Relaxed point defects in Ni4B3 (C2/c)

Each is one defect in a periodic cell, named by the atoms that it adds and removes. Nearby atoms may have rearranged, and its site needn't be the most stable one. Unless it was free, the lattice is the bulk crystal's, which may come from another functional.

One interstitial C atom (B36CNi48), relaxed in r2SCAN with the lattice free:
85
Lattice="4.8406 2.4288 -7.6182 0.0024 9.7114 0.0004 9.4735 -2.4254 0.1117" pbc="T T T"
Ni 8.313 8.494 -7.563
Ni 14.028 1.209 -7.466
Ni 7.737 6.041 -7.505
Ni 14.055 6.065 -7.491
Ni 10.883 8.482 -7.517
B 9.525 1.997 -7.183
B 6.435 4.472 -7.123
B 12.811 4.51 -7.091
B 9.602 6.91 -7.085
B 6.434 9.34 -7.123
B 12.739 9.34 -7.052
Ni 6.37 2.756 -5.997
Ni 9.561 5.119 -5.963
Ni 6.352 7.621 -5.991
Ni 9.496 10.071 -5.966
Ni 12.663 2.804 -5.919
Ni 12.666 7.601 -5.925
B 4.435 2.019 -5.716
B 7.571 4.474 -5.662
B 4.445 6.893 -5.699
B 10.747 1.982 -5.63
C 10.748 3.577 -5.624
B 10.749 6.904 -5.624
B 7.594 9.3 -5.65
Ni 5.65 5.181 -5.361
Ni 5.673 10.049 -5.374
Ni 12.003 0.361 -5.284
Ni 8.835 2.807 -5.332
Ni 11.936 5.119 -5.288
Ni 8.828 7.596 -5.323
B 5.594 2.055 -4.244
B 8.683 4.517 -4.16
B 5.583 6.899 -4.234
B 11.898 6.909 -4.163
B 8.763 9.333 -4.198
B 11.969 1.997 -4.07
Ni 4.291 8.47 -3.858
Ni 3.715 1.207 -3.797
Ni 7.472 1.203 -3.795
Ni 4.318 3.615 -3.765
Ni 10.042 1.22 -3.671
Ni 6.856 3.644 -3.717
Ni 10.617 3.66 -3.668
Ni 3.708 6.058 -3.707
Ni 7.438 6.067 -3.747
Ni 10.008 6.086 -3.66
Ni 6.868 8.509 -3.73
Ni 10.616 8.48 -3.736
B 5.58 0.367 -3.332
B 2.43 2.758 -3.319
B 8.725 2.794 -3.257
B 5.573 5.215 -3.295
B 2.427 7.676 -3.312
B 8.73 7.657 -3.265
Ni 5.505 2.068 -2.189
Ni 2.344 4.481 -2.163
Ni 5.529 6.941 -2.172
Ni 2.358 9.383 -2.213
Ni 8.664 -0.352 -2.141
Ni 8.657 4.506 -2.117
B 6.757 0.38 -1.869
B 3.597 7.663 -1.895
B 3.585 2.796 -1.849
B 9.905 2.815 -1.772
B 6.746 5.259 -1.823
B 9.906 7.679 -1.796
Ni 4.839 -0.368 -1.585
Ni 1.646 2.08 -1.569
Ni 1.686 6.926 -1.559
Ni 7.99 2.071 -1.515
Ni 4.824 4.52 -1.527
Ni 8.003 6.939 -1.492
B 1.592 0.36 -0.443
B 7.935 0.361 -0.381
B 4.757 2.814 -0.433
B 1.619 5.22 -0.418
B 7.924 5.234 -0.361
B 4.752 7.621 -0.426
Ni 6.614 -1.209 0.035
Ni 3.469 1.202 -0.04
Ni 6.036 1.228 0.036
Ni 0.337 3.648 -0.029
Ni 6.648 3.656 0.031
Ni 0.309 8.504 -0.01
Ni 2.86 8.473 0.025

One interstitial F atom (B36FNi48), relaxed in r2SCAN with the lattice free:
85
Lattice="4.8244 2.4498 -7.6041 0.0009 9.7932 -0.0014 9.471 -2.4475 0.1306" pbc="T T T"
Ni 11.446 1.246 -7.488
Ni 7.7 6.106 -7.529
Ni 14.004 6.117 -7.472
Ni 10.85 8.568 -7.487
B 6.445 4.49 -7.16
B 9.569 2.078 -7.082
B 9.556 6.972 -7.066
B 6.408 9.432 -7.137
B 12.723 4.549 -7.042
B 12.72 9.416 -7.012
Ni 6.413 2.684 -6.008
Ni 9.509 5.218 -5.954
Ni 6.319 7.734 -6.003
Ni 12.345 2.981 -5.852
Ni 12.618 7.641 -5.909
Ni 9.432 10.136 -5.947
B 4.4 1.846 -5.697
F 4.397 4.141 -5.683
B 7.606 4.404 -5.717
B 4.399 6.999 -5.69
B 10.696 6.932 -5.599
B 7.559 9.369 -5.647
B 10.681 1.943 -5.545
Ni 5.929 5.423 -5.395
Ni 5.647 10.087 -5.352
Ni 8.809 2.779 -5.308
Ni 11.951 5.29 -5.251
Ni 8.788 7.676 -5.298
Ni 11.85 0.233 -5.247
B 5.549 2.072 -4.244
B 8.71 4.538 -4.19
B 5.545 6.991 -4.21
B 8.704 9.408 -4.171
B 11.824 2.045 -4.085
B 11.862 6.985 -4.126
Ni 3.679 1.223 -3.792
Ni 7.413 1.22 -3.764
Ni 6.827 3.694 -3.764
Ni 4.266 8.561 -3.791
Ni 4.238 3.65 -3.651
Ni 10.574 3.661 -3.709
Ni 7.443 6.13 -3.663
Ni 9.987 6.127 -3.679
Ni 3.65 6.15 -3.675
Ni 10.56 8.547 -3.68
Ni 6.83 8.582 -3.704
Ni 9.962 1.221 -3.647
B 5.539 0.372 -3.3
B 2.376 2.804 -3.333
B 8.687 2.83 -3.261
B 5.554 5.291 -3.322
B 2.373 7.732 -3.34
B 8.693 7.721 -3.233
Ni 5.471 2.097 -2.187
Ni 2.3 4.533 -2.182
Ni 5.49 7 -2.151
Ni 2.325 9.444 -2.215
Ni 8.606 -0.328 -2.125
Ni 8.629 4.541 -2.125
B 3.573 7.748 -1.882
B 6.72 0.427 -1.833
B 3.569 2.871 -1.847
B 9.872 2.861 -1.781
B 6.725 5.318 -1.816
B 9.877 7.759 -1.786
Ni 1.663 2.091 -1.581
Ni 1.66 6.989 -1.584
Ni 4.831 -0.368 -1.537
Ni 7.963 2.105 -1.502
Ni 4.826 4.581 -1.511
Ni 7.969 6.99 -1.459
B 1.601 0.353 -0.449
B 4.755 2.837 -0.409
B 1.598 5.285 -0.439
B 7.902 5.266 -0.355
B 4.756 7.714 -0.395
B 7.895 0.397 -0.322
Ni 0.32 3.704 -0.087
Ni 9.206 -1.25 0.016
Ni 3.481 1.22 -0.007
Ni 6.009 1.232 0.011
Ni 3.461 6.126 0.032
Ni 2.881 8.545 0.013
Ni 0.297 8.564 -0.003
Ni 6.614 3.688 0.051

One interstitial Be atom (B36BeNi48), relaxed in r2SCAN with the lattice free:
85
Lattice="4.8017 2.4434 -7.6402 0.0026 9.7641 -0.0004 9.4264 -2.4385 0.1317" pbc="T T T"
Ni 8.268 3.665 -7.561
Ni 7.671 10.977 -7.583
Ni 13.959 1.205 -7.512
Ni 11.378 6.103 -7.531
Ni 13.937 6.084 -7.47
B 9.531 2.052 -7.109
B 6.386 4.511 -7.143
B 12.646 4.493 -7.065
B 9.511 6.979 -7.12
B 6.38 9.392 -7.126
B 12.674 9.385 -7.069
Ni 6.31 2.78 -6.013
Ni 12.575 2.759 -5.954
Ni 9.377 5.284 -5.986
Ni 6.316 7.652 -6.013
Ni 9.429 10.057 -5.985
Ni 12.585 7.672 -5.933
B 4.413 2.011 -5.732
B 4.417 6.899 -5.745
B 7.528 9.335 -5.653
B 10.685 1.801 -5.632
Be 10.688 3.715 -5.624
B 7.523 4.459 -5.646
B 10.683 6.95 -5.626
Ni 5.624 5.218 -5.377
Ni 5.629 10.094 -5.366
Ni 11.941 0.295 -5.272
Ni 8.798 2.763 -5.301
Ni 11.991 5.286 -5.263
Ni 8.778 7.667 -5.32
B 5.561 2.069 -4.256
B 8.714 4.496 -4.181
B 5.555 6.951 -4.247
B 8.701 9.38 -4.192
B 11.834 2.055 -4.147
B 11.858 6.98 -4.133
Ni 3.689 1.224 -3.793
Ni 7.415 1.203 -3.759
Ni 4.273 3.655 -3.804
Ni 3.672 6.104 -3.823
Ni 7.423 6.084 -3.768
Ni 4.28 8.533 -3.766
Ni 9.97 1.214 -3.713
Ni 6.834 3.667 -3.748
Ni 9.987 6.102 -3.716
Ni 6.83 8.543 -3.736
Ni 10.559 8.526 -3.697
Ni 10.549 3.668 -3.546
B 5.536 0.367 -3.311
B 2.401 2.8 -3.337
B 5.538 5.251 -3.319
B 2.415 7.699 -3.312
B 8.692 7.676 -3.26
B 8.675 2.797 -3.229
Ni 5.463 2.109 -2.221
Ni 2.316 4.523 -2.209
Ni 5.472 6.964 -2.185
Ni 2.331 9.419 -2.206
Ni 8.628 -0.358 -2.14
Ni 8.607 4.532 -2.111
B 6.726 0.394 -1.889
B 3.571 2.864 -1.89
B 3.569 7.738 -1.855
B 6.714 5.299 -1.846
B 9.859 7.731 -1.773
B 9.835 2.847 -1.717
Ni 1.676 2.079 -1.565
Ni 4.821 -0.365 -1.535
Ni 7.942 2.086 -1.488
Ni 4.816 4.541 -1.541
Ni 1.672 6.99 -1.522
Ni 7.958 6.968 -1.49
B 7.89 0.347 -0.386
B 1.607 0.365 -0.431
B 4.724 2.82 -0.432
B 1.597 5.249 -0.428
B 7.876 5.242 -0.353
B 4.74 7.677 -0.409
Ni 6.011 1.219 -0.063
Ni 2.858 3.649 0.023
Ni 0.304 3.66 -0.012
Ni 3.45 6.103 0.045
Ni 0.314 8.545 0.005
Ni 6.598 -1.232 0.09
Ni 6.011 6.084 0.078

One interstitial N atom (B36NNi48), relaxed in r2SCAN with the lattice free:
85
Lattice="4.8482 2.4305 -7.6277 0.0009 9.7034 -0.0057 9.511 -2.425 0.1283" pbc="T T T"
Ni 7.707 10.915 -7.567
Ni 7.757 6.036 -7.494
Ni 14.084 6.058 -7.479
Ni 10.914 8.491 -7.533
B 9.521 2.034 -7.254
B 6.43 4.485 -7.179
B 9.628 6.892 -7.102
B 6.443 9.333 -7.146
B 12.775 9.346 -7.09
B 12.82 4.476 -7.049
N 10.224 2.832 -6.265
Ni 6.315 2.807 -6.039
Ni 9.599 5.06 -6.013
Ni 6.363 7.631 -6.006
Ni 9.542 10.006 -5.961
Ni 12.802 2.744 -5.9
Ni 12.697 7.635 -5.937
B 4.434 2.031 -5.739
B 7.592 4.523 -5.699
B 4.451 6.889 -5.702
B 7.628 9.301 -5.687
B 10.786 6.851 -5.633
Ni 5.712 5.207 -5.372
Ni 5.696 10.062 -5.401
Ni 12.031 0.355 -5.312
B 10.859 1.997 -5.304
Ni 8.632 2.783 -5.272
Ni 12.056 5.198 -5.283
Ni 8.845 7.558 -5.347
B 5.61 2.066 -4.266
B 8.771 4.502 -4.18
B 5.616 6.909 -4.238
B 11.96 6.904 -4.168
B 8.782 9.318 -4.21
B 12.024 2.063 -4.055
Ni 3.724 1.217 -3.815
Ni 7.476 1.195 -3.761
Ni 4.33 3.628 -3.806
Ni 7.483 6.051 -3.768
Ni 4.324 8.477 -3.848
Ni 6.896 8.5 -3.757
Ni 10.659 8.466 -3.781
Ni 6.878 3.654 -3.718
Ni 3.726 6.084 -3.736
Ni 10.068 6.053 -3.714
Ni 10.051 1.205 -3.616
Ni 10.649 3.619 -3.622
B 5.592 0.372 -3.354
B 2.428 7.65 -3.355
B 2.451 2.774 -3.344
B 5.6 5.226 -3.312
B 8.774 7.632 -3.296
B 8.751 2.794 -3.237
Ni 8.673 -0.375 -2.151
Ni 5.509 2.09 -2.228
Ni 5.549 6.938 -2.179
Ni 2.366 9.367 -2.24
Ni 2.386 4.48 -2.148
Ni 8.704 4.501 -2.122
B 6.78 0.378 -1.881
B 3.589 2.777 -1.858
B 3.609 7.65 -1.905
B 9.953 2.808 -1.762
B 6.779 5.247 -1.841
B 9.944 7.664 -1.834
Ni 4.849 -0.353 -1.618
Ni 1.594 2.107 -1.63
Ni 1.708 6.936 -1.559
Ni 8.031 2.07 -1.498
Ni 4.857 4.522 -1.539
Ni 8.049 6.9 -1.525
B 1.571 0.358 -0.481
B 8.005 0.363 -0.357
B 4.785 2.835 -0.449
B 1.62 5.224 -0.424
B 7.951 5.216 -0.364
B 4.781 7.648 -0.409
Ni 3.416 1.245 -0.215
Ni 6.704 -1.221 -0.12
Ni 6.155 1.28 -0.081
Ni 0.339 3.654 -0.031
Ni 3.488 6.06 0.032
Ni 0.303 8.492 -0.033
Ni 9.22 -1.225 0.121
Ni 6.671 3.666 0.069
